Relaxed surfaces of NiCdMn2O6 (R3)

Miller indices refer to the conventional cell with roughly a = 5.0 Å, c = 14.2 Å. A slab's termination, or an adsorbate's site, needn't be the most stable one. Unless it was free, the lattice is the bulk crystal's, which may come from another functional.

A (0001) slab (4 Cd, 8 Mn, 4 Ni and 24 O atoms), relaxed in r2SCAN with the first 20 atoms held:
40
Lattice="5.0137 0 0 -2.5069 4.342 0 0 0 32.2887" pbc="T T F"
Cd 2.507 1.447 11.883
O 0.486 1.511 12.64
O -1.442 3.165 12.64
O 0.955 4.008 12.64
Mn 0 0 13.649
Mn 0 2.895 13.845
O -0.759 1.391 14.757
O 1.681 2.989 14.757
O -0.922 4.304 14.757
Ni 2.507 1.447 15.712
Cd 0 0 16.577
O 2.993 0.063 17.333
O 1.065 1.718 17.333
O 3.462 2.561 17.333
Mn 0 2.895 18.342
Mn 2.507 1.447 18.539
O -0.826 1.542 19.45
O 1.585 2.856 19.45
O -0.759 4.286 19.45
Ni 0 0 20.405
Cd 0 2.895 7.542
O 3.551 0.321 7.946
O 1.01 1.106 7.946
O 2.96 2.915 7.946
Mn 2.507 1.447 8.983
Mn 0 0 9.082
O 1.675 0.074 10.06
O 4.112 1.413 10.06
O 1.734 2.855 10.06
Ni 0 2.895 11.006
Cd 0 2.895 21.235
O 3.548 0.261 22.069
O 0.959 1.139 22.069
O 3.014 2.942 22.069
Mn 2.507 1.447 23.119
Mn 0 0 23.225
O 1.636 0.106 24.184
O 4.104 1.364 24.184
O 1.78 2.872 24.184
Ni 0 2.895 24.654
